Relaxed structures: Fd-3m ZnAl2O4(100) on P4mm BaTiO3(100)

1 cell of ZnAl2O4(100) on 2 of BaTiO3(100), with [011] along [011]; the film is strained by +0.2% and −1.4% in the plane and +0.7% along its normal. The learned potential PET-MAD placed the film on the substrate, for up to three pairs of terminations. DFT then relaxed up to 6 Å on each side of the interface, with the rest of the substrate held and the rest of the film rigid, and the same atoms of each slab alone.

The interface (18 Al, 10 Ba, 66 O, 10 Ti and 9 Zn atoms), relaxed in r2SCAN+rVV10:
113
Lattice="3.9762 4.0379 0 -3.9762 4.0379 0 0 0 51.84" pbc="T T F"
O -1.995 6.006 6.72
O 1.981 6.006 6.72
Ba 0.01 0.02 6.765
Ba 0.01 4.058 6.765
O -0.008 1.98 8.631
Ti -1.972 2.074 8.613
Ti 2.004 2.074 8.613
O -1.99 3.969 8.623
O 1.986 3.969 8.623
O -0.008 6.018 8.631
Ba 0.004 0.014 10.671
Ba 0.004 4.052 10.671
O -1.99 6.01 10.66
O 1.986 6.01 10.66
O 0 1.974 12.631
Ti -1.988 2.087 12.631
Ti 1.988 2.087 12.631
O -1.988 3.953 12.631
O 1.988 3.953 12.631
O 0 6.012 12.631
Ba 0 0.013 14.619
Ba 0 4.051 14.619
O -1.988 6.012 14.619
O 1.988 6.012 14.619
O 0 1.974 16.607
Ti -1.988 2.087 16.607
Ti 1.988 2.087 16.607
O -1.988 3.953 16.607
O 1.988 3.953 16.607
O 0 6.012 16.607
Ba 0 0.013 18.595
Ba 0 4.051 18.595
O -1.988 6.012 18.595
O 1.988 6.012 18.595
O 0.034 1.97 20.585
Ti -2.04 2.105 20.568
Ti 1.922 2.101 20.586
O -1.973 3.946 20.574
O 2.002 3.943 20.577
O 0.04 6.013 20.587
Ba 3.965 4.028 22.613
Ba -0.003 4.108 22.588
O -1.991 6 22.577
O 2.004 6.005 22.563
Ti 1.872 2.145 24.537
Ti -1.862 2.165 24.486
O -1.961 3.928 24.487
O 1.956 3.902 24.472
O 0.001 1.938 24.588
O -0.017 5.986 24.635
Al 0.025 5.794 26.384
O 1.764 5.84 26.402
O -1.718 5.969 26.573
Zn 2.754 4.918 27.619
O 0.008 5.475 28.293
Al -1.952 5.645 28.354
O -1.765 3.815 28.478
O 0.146 1.767 28.613
O 1.915 3.551 28.668
Al -0.006 3.666 28.735
Zn 1.093 6.672 29.469
O -2.01 5.774 30.406
O 0.188 3.495 30.528
Al 0.103 1.58 30.568
Al 2.088 3.605 30.565
O 2.174 5.519 30.666
O -0.004 7.761 30.665
Zn -0.953 4.665 31.58
O -0.015 1.479 32.464
O 2.186 3.72 32.464
Al 2.079 5.629 32.588
Al 0.09 7.647 32.589
O -2.003 3.499 32.712
O 0.198 5.737 32.712
Zn 1.084 2.6 33.603
O 1.985 5.751 34.494
O 0.184 7.524 34.495
Al -1.897 3.609 34.618
Al 0.09 5.629 34.618
O -0.003 3.732 34.743
O -1.804 5.505 34.741
Zn 3.071 4.619 35.633
O -1.79 3.72 36.523
O -0.015 5.517 36.523
Al 0.09 3.609 36.648
Al -1.897 5.629 36.647
O 0.198 1.7 36.771
O 1.973 3.499 36.771
Zn 1.084 6.638 37.662
O 0.184 3.487 38.554
O -1.991 5.751 38.553
Al 0.09 1.591 38.677
Al 2.079 3.609 38.677
O 2.172 5.505 38.8
O -0.003 7.77 38.802
Zn -0.857 4.667 39.679
O -0.011 1.488 40.583
O 2.173 3.727 40.598
O -1.938 3.454 40.746
Al 2.07 5.599 40.724
Al 0.106 7.652 40.691
O 0.209 5.759 40.866
Zn 0.958 2.724 41.718
O 0.29 7.622 42.523
Al -1.799 3.628 42.556
O -1.894 5.483 42.783
O 2.005 5.79 42.781
O -0.033 3.883 42.938
Al 0.067 5.771 42.892
Zn 3.298 4.565 43.959
Al 1.757 2.021 44.452
O -0.628 6.626 44.604
O 0.323 1.569 45.13

The strained slab of Fd-3m ZnAl2O4(100) alone (18 Al, 36 O and 9 Zn atoms), relaxed in r2SCAN+rVV10:
63
Lattice="3.9762 4.0379 0 -3.9762 4.0379 0 0 0 33.6" pbc="T T F"
O 1.824 5.593 7.296
O -1.226 6.601 7.837
Al 0.37 6.03 7.947
Zn 2.834 4.579 8.479
O -1.77 3.905 9.496
Al -1.89 5.784 9.541
O 0.084 5.502 9.647
O 0.148 1.766 9.667
Al -0.013 3.648 9.884
O 1.872 3.6 9.914
Zn 1.206 6.775 10.706
O -2.028 5.778 11.571
Al 0.087 1.577 11.71
O 0.123 3.473 11.692
Al 2.054 3.628 11.747
O -0.013 7.778 11.839
O 2.169 5.537 11.857
Zn -0.961 4.684 12.756
O -0.022 1.495 13.638
O 2.179 3.736 13.638
Al 2.072 5.645 13.762
Al 0.083 7.663 13.763
O -2.011 3.515 13.886
O 0.191 5.753 13.886
Zn 1.077 2.616 14.777
O 1.978 5.767 15.668
O 0.177 7.54 15.669
Al -1.904 3.625 15.792
Al 0.083 5.645 15.792
O -0.01 3.748 15.917
O -1.811 5.521 15.915
Zn 3.064 4.635 16.807
O -1.798 3.736 17.697
O -0.022 5.533 17.697
Al 0.083 3.625 17.822
Al -1.905 5.645 17.821
O 0.191 1.716 17.945
O 1.966 3.515 17.945
Zn 1.077 6.654 18.836
O 0.177 3.503 19.728
O -1.999 5.767 19.727
Al 0.083 1.607 19.851
Al 2.072 3.625 19.851
O 2.165 5.521 19.974
O -0.01 7.786 19.976
Zn -0.864 4.683 20.853
O -0.019 1.504 21.756
O 2.166 3.743 21.772
O -1.945 3.47 21.92
Al 2.063 5.615 21.898
Al 0.099 7.668 21.864
O 0.202 5.775 22.04
Zn 0.951 2.74 22.891
Al -1.807 3.644 23.729
O 0.283 7.638 23.697
O -1.901 5.499 23.957
O 1.998 5.806 23.955
O -0.041 3.899 24.112
Al 0.06 5.787 24.066
Zn 3.291 4.581 25.133
Al 1.75 2.037 25.626
O -0.635 6.642 25.778
O 0.316 1.585 26.304

The interface (18 Al, 10 Ba, 66 O, 10 Ti and 9 Zn atoms), relaxed in r2SCAN+rVV10:
113
Lattice="3.9762 4.0379 0 -3.9762 4.0379 0 0 0 51.84" pbc="T T F"
Ba 0.01 0.02 6.746
Ba 0.01 4.058 6.746
O -1.995 6.006 6.701
O 1.981 6.006 6.701
O -0.008 1.98 8.612
Ti -1.972 2.074 8.594
Ti 2.004 2.074 8.594
O -1.99 3.969 8.604
O 1.986 3.969 8.604
O -0.008 6.018 8.612
O -1.99 6.01 10.641
O 1.986 6.01 10.641
Ba 0.004 0.014 10.652
Ba 0.004 4.052 10.652
O 0 1.974 12.612
Ti -1.988 2.087 12.612
Ti 1.988 2.087 12.612
O -1.988 3.953 12.612
O 1.988 3.953 12.612
O 0 6.012 12.612
Ba 0 0.013 14.6
Ba 0 4.051 14.6
O -1.988 6.012 14.6
O 1.988 6.012 14.6
O 0 1.974 16.588
Ti -1.988 2.087 16.588
Ti 1.988 2.087 16.588
O -1.988 3.953 16.588
O 1.988 3.953 16.588
O 0 6.012 16.588
Ba 0 0.013 18.576
Ba 0 4.051 18.576
O -1.988 6.012 18.576
O 1.988 6.012 18.576
Ti 1.938 2.104 20.548
O 0.04 1.975 20.569
Ti -2.053 2.101 20.568
O -1.974 3.943 20.559
O 2.004 3.945 20.556
O 0.034 6.007 20.568
O -1.972 6.004 22.544
Ba -0.002 0.069 22.568
Ba -0.011 4.026 22.594
O 1.986 6 22.557
Ti -2.103 2.142 24.519
Ti 2.113 2.164 24.467
O -2.019 3.899 24.454
O 2.017 3.928 24.47
O -0.013 1.946 24.616
O 0.002 5.974 24.57
Al 0.029 1.751 26.366
O 1.77 1.799 26.382
O -1.716 1.927 26.552
Zn -1.216 4.91 27.592
O 0.012 1.435 28.272
Al 2.03 5.642 28.333
O 2.211 3.811 28.457
O -2.063 3.548 28.646
O 0.15 5.802 28.586
Al -0.005 7.701 28.714
Zn 1.096 2.63 29.448
O 1.972 5.769 30.382
Al -1.886 3.602 30.543
Al 0.107 5.613 30.544
O 0.189 7.529 30.508
O -0.001 3.719 30.642
O -1.798 5.516 30.642
Zn 3.027 4.661 31.559
O -1.785 3.715 32.441
O -0.01 5.512 32.441
Al 0.096 3.604 32.566
Al -1.892 5.624 32.565
O 0.203 1.695 32.689
O 1.978 3.494 32.689
Zn 1.089 6.633 33.58
O 0.189 3.482 34.472
O -1.986 5.746 34.471
Al 0.096 1.586 34.595
Al 2.084 3.604 34.595
O 2.177 5.5 34.718
O 0.002 7.765 34.72
Zn -0.9 4.614 35.61
O -0.01 1.474 36.5
O 2.191 3.715 36.5
Al 2.084 5.624 36.624
Al 0.096 7.642 36.625
O -1.998 3.494 36.748
O 0.203 5.733 36.748
Zn 1.089 2.595 37.639
O 1.99 5.746 38.53
O 0.189 7.52 38.531
Al -1.892 3.604 38.654
Al 0.096 5.624 38.654
O 0.002 3.727 38.779
O -1.799 5.5 38.777
Zn 3.02 4.558 39.659
O -1.804 3.726 40.565
O -0.008 5.511 40.572
O 0.209 1.673 40.709
Al 0.099 3.608 40.683
Al -1.879 5.63 40.677
O 1.967 3.456 40.848
Zn 0.97 6.732 41.708
Al 0.027 1.506 42.497
O 0.115 3.413 42.552
O -2.057 5.674 42.721
O 2.178 5.606 42.794
Al 2.001 3.562 42.937
O -0.128 7.817 42.852
Zn -1.214 4.239 43.765
Al 1.845 5.675 44.567
O 1.557 4.016 44.66
O -1.785 3.162 45.145

The strained slab of Fd-3m ZnAl2O4(100) alone (18 Al, 36 O and 9 Zn atoms), relaxed in r2SCAN+rVV10:
63
Lattice="3.9762 4.0379 0 -3.9762 4.0379 0 0 0 33.6" pbc="T T F"
O -2.326 5.522 7.26
O -1.555 2.047 7.748
Al 0.111 1.806 7.809
Zn -1.269 4.959 8.653
Al 2.028 5.715 9.491
O 0.068 1.488 9.604
O 2.225 3.857 9.573
O 0.12 5.823 9.725
O -2.073 3.592 9.85
Al 0.004 7.726 9.913
Zn 1.163 2.717 10.698
O 1.949 5.786 11.563
Al -1.897 3.625 11.731
Al 0.094 5.633 11.734
O 0.165 7.538 11.704
O -0.009 3.748 11.844
O -1.8 5.539 11.852
Zn 3.014 4.692 12.752
O -1.795 3.738 13.639
O -0.02 5.535 13.639
Al 0.086 3.627 13.763
Al -1.902 5.647 13.762
O 0.193 1.718 13.886
O 1.968 3.517 13.886
Zn 1.08 6.656 14.777
O 0.18 3.505 15.669
O -1.996 5.769 15.668
Al 0.086 1.609 15.792
Al 2.075 3.628 15.792
O 2.168 5.524 15.916
O -0.007 7.788 15.917
Zn -0.909 4.637 16.807
O -0.02 1.497 17.698
O 2.181 3.738 17.698
Al 2.075 5.647 17.821
Al 0.086 7.665 17.822
O -2.008 3.517 17.945
O 0.193 5.756 17.945
Zn 1.08 2.618 18.836
O 1.98 5.769 19.727
O 0.18 7.543 19.728
Al -1.902 3.627 19.851
Al 0.086 5.647 19.851
O -0.007 3.75 19.976
O -1.809 5.524 19.975
Zn 3.01 4.581 20.857
O -1.813 3.749 21.762
O -0.018 5.534 21.77
O 0.199 1.696 21.906
Al 0.09 3.631 21.88
Al -1.888 5.653 21.874
O 1.958 3.479 22.045
Zn 0.96 6.755 22.906
Al 0.017 1.529 23.694
O 0.105 3.436 23.749
O -2.067 5.697 23.918
O 2.168 5.629 23.991
O -0.138 7.84 24.049
Al 1.991 3.585 24.134
Zn -1.223 4.262 24.962
Al 1.835 5.698 25.764
O 1.548 4.039 25.857
O -1.795 3.185 26.342

The interface (18 Al, 10 Ba, 66 O, 10 Ti and 9 Zn atoms), relaxed in r2SCAN+rVV10:
113
Lattice="3.9762 4.0379 0 -3.9762 4.0379 0 0 0 51.84" pbc="T T F"
O 0.096 1.929 6.536
O 0.096 5.967 6.536
O -1.941 3.887 6.558
O 2.035 3.887 6.558
Ti -2.064 2.096 6.668
Ti 1.912 2.096 6.668
Ba -0.019 4.047 8.469
Ba 3.957 4.047 8.469
O -1.966 6.004 8.548
O 2.011 6.004 8.548
O 0.048 1.962 10.536
O -1.969 3.935 10.538
O 2.007 3.935 10.538
O 0.048 6 10.536
Ti -2.057 2.101 10.553
Ti 1.919 2.101 10.553
Ba 0 0.013 12.521
Ba 0 4.051 12.521
O -1.988 6.012 12.521
O 1.988 6.012 12.521
O 0 1.974 14.509
Ti -1.988 2.087 14.509
Ti 1.988 2.087 14.509
O -1.988 3.953 14.509
O 1.988 3.953 14.509
O 0 6.012 14.509
Ba 0 0.013 16.498
Ba 0 4.051 16.498
O -1.988 6.012 16.498
O 1.988 6.012 16.498
O 0 1.974 18.486
Ti -1.988 2.087 18.486
Ti 1.988 2.087 18.486
O -1.988 3.953 18.486
O 1.988 3.953 18.486
O 0 6.012 18.486
O -1.994 5.994 20.428
Ba 0.004 0.008 20.497
Ba -0.012 4.037 20.493
O 2.001 6.031 20.491
Ti 1.957 6.06 22.333
O 1.988 4.013 22.482
O 0.052 5.989 22.484
O -0.044 1.949 22.576
Ti 1.985 2.099 22.597
O -2.002 3.878 22.578
O -1.895 6.086 24.342
Ba 0.026 0.049 24.611
Ba -0.051 3.996 24.588
O 1.704 5.587 25.282
O -2.074 3.964 26.538
O 0.048 2.154 26.613
Al -1.642 2.329 26.689
Zn -2.921 5.103 27.699
O 1.849 5.9 28.489
O 0.16 4.249 28.817
O 3.836 3.899 28.908
O 2.112 2.164 28.957
Al 1.935 4.041 28.95
Al 0.008 6.032 28.959
Zn -0.999 3.034 29.689
Al 0.012 0.028 30.844
O 2.105 3.939 30.787
O -0.088 6.21 30.791
O 0.082 1.921 30.946
Al 1.978 2.019 30.86
O -2.082 4.153 30.948
Zn 0.988 5.052 31.897
O 0.1 0.119 32.754
O 1.875 1.916 32.754
Al -0.007 2.028 32.878
Al -1.995 4.046 32.879
O -1.888 2.137 33.002
O -0.113 3.936 33.002
Zn 2.975 3.037 33.893
O -0.101 2.15 34.784
O -1.902 3.924 34.785
Al -1.995 2.028 34.908
Al -0.007 4.047 34.908
O 1.887 4.169 35.033
O 0.086 5.943 35.032
Zn 0.986 1.018 35.923
O 0.1 4.157 36.813
O 1.875 5.954 36.813
Al 1.981 4.046 36.938
Al -0.007 6.066 36.937
O 2.088 2.137 37.061
O 3.863 3.936 37.061
Zn -1.002 3.037 37.952
O 2.075 3.924 38.844
O -0.101 6.188 38.843
Al -0.007 0.009 38.967
Al 1.981 2.028 38.967
O 0.086 1.905 39.09
O -2.089 4.169 39.092
Zn 1.034 5.104 39.969
O 0.087 0.126 40.888
O 1.879 1.925 40.873
Al -0.016 1.998 41.014
O -0.048 3.891 41.036
Al -1.98 4.051 40.98
O -1.877 2.158 41.156
Zn 2.848 3.161 42.008
O -1.796 4.021 42.813
Al 0.091 4.065 42.846
O -0.08 2.189 43.071
O -0.004 5.92 43.073
Al -2.018 2.17 43.182
O 1.857 4.32 43.228
Zn -2.764 5.002 44.249
Al -0.329 6.496 44.742
O -2.714 3.025 44.894
O -1.762 6.044 45.42
